Relaxed structures: VW4Ge3

Biaxial strain was applied to VW4Ge3 in the (001) plane. Positive strain is tensile. Indices refer to the conventional cell of the ordered crystal (I4/mcm). The atoms and the rest of the lattice relaxed, so that the only stress is the imposed one.

VW4Ge3 (I4/mcm), -1.5% biaxial strain in the (001) plane, relaxed in r2SCAN (VASP):
{"group": "I4/mcm", "cell": {"a": 9.678, "c": 4.951}, "sites": [["Ge", "4a", 0, 0, 0.25], ["Ge", "8h", 0.1629, 0.3371, 0.5], ["V", "4b", 0, 0.5, 0.25], ["W", "16k", 0.0778, 0.2301, 0]]}

VW4Ge3 (I4/mcm), -1.5% biaxial strain in the (001) plane, relaxed in PBEsol (GPAW):
{"group": "I4/mcm", "cell": {"a": 9.646, "c": 4.935}, "sites": [["Ge", "4a", 0, 0, 0.25], ["Ge", "8h", 0.1633, 0.3367, 0.5], ["V", "4b", 0, 0.5, 0.25], ["W", "16k", 0.0775, 0.23, 0]]}

VW4Ge3 (I4/mcm), -0.75% biaxial strain in the (001) plane, relaxed in r2SCAN (VASP):
{"group": "I4/mcm", "cell": {"a": 9.752, "c": 4.92}, "sites": [["Ge", "4a", 0, 0, 0.25], ["Ge", "8h", 0.1629, 0.3371, 0.5], ["V", "4b", 0, 0.5, 0.25], ["W", "16k", 0.0782, 0.2306, 0]]}

VW4Ge3 (I4/mcm), -0.75% biaxial strain in the (001) plane, relaxed in PBEsol (GPAW):
{"group": "I4/mcm", "cell": {"a": 9.719, "c": 4.904}, "sites": [["Ge", "4a", 0, 0, 0.25], ["Ge", "8h", 0.1632, 0.3368, 0.5], ["V", "4b", 0, 0.5, 0.25], ["W", "16k", 0.0779, 0.2305, 0]]}

VW4Ge3 (I4/mcm), +0.75% biaxial strain in the (001) plane, relaxed in r2SCAN (VASP):
{"group": "I4/mcm", "cell": {"a": 9.899, "c": 4.862}, "sites": [["Ge", "4a", 0, 0, 0.25], ["Ge", "8h", 0.1627, 0.3373, 0.5], ["V", "4b", 0, 0.5, 0.25], ["W", "16k", 0.079, 0.2316, 0]]}

VW4Ge3 (I4/mcm), +0.75% biaxial strain in the (001) plane, relaxed in PBEsol (GPAW):
{"group": "I4/mcm", "cell": {"a": 9.866, "c": 4.846}, "sites": [["Ge", "4a", 0, 0, 0.25], ["Ge", "8h", 0.1631, 0.3369, 0.5], ["V", "4b", 0, 0.5, 0.25], ["W", "16k", 0.0786, 0.2315, 0]]}

VW4Ge3 (I4/mcm), +1.5% biaxial strain in the (001) plane, relaxed in r2SCAN (VASP):
{"group": "I4/mcm", "cell": {"a": 9.973, "c": 4.835}, "sites": [["Ge", "4a", 0, 0, 0.25], ["Ge", "8h", 0.1626, 0.3374, 0.5], ["V", "4b", 0, 0.5, 0.25], ["W", "16k", 0.0794, 0.2321, 0]]}

VW4Ge3 (I4/mcm), +1.5% biaxial strain in the (001) plane, relaxed in PBEsol (GPAW):
{"group": "I4/mcm", "cell": {"a": 9.939, "c": 4.818}, "sites": [["Ge", "4a", 0, 0, 0.25], ["Ge", "8h", 0.163, 0.337, 0.5], ["V", "4b", 0, 0.5, 0.25], ["W", "16k", 0.0791, 0.232, 0]]}

VW4Ge3 (I4/mcm), +1.5% biaxial strain in the (001) plane, other dimensions held, relaxed in r2SCAN (VASP):
{"group": "I4/mcm", "cell": {"a": 9.973, "c": 4.891}, "sites": [["Ge", "4a", 0, 0, 0.25], ["Ge", "8h", 0.1627, 0.3373, 0.5], ["V", "4b", 0, 0.5, 0.25], ["W", "16k", 0.079, 0.2324, 0]]}

VW4Ge3 (I4/mcm), +1.5% biaxial strain in the (001) plane, other dimensions held, relaxed in PBEsol (GPAW):
{"group": "I4/mcm", "cell": {"a": 9.939, "c": 4.874}, "sites": [["Ge", "4a", 0, 0, 0.25], ["Ge", "8h", 0.1631, 0.3369, 0.5], ["V", "4b", 0, 0.5, 0.25], ["W", "16k", 0.0786, 0.2322, 0]]}
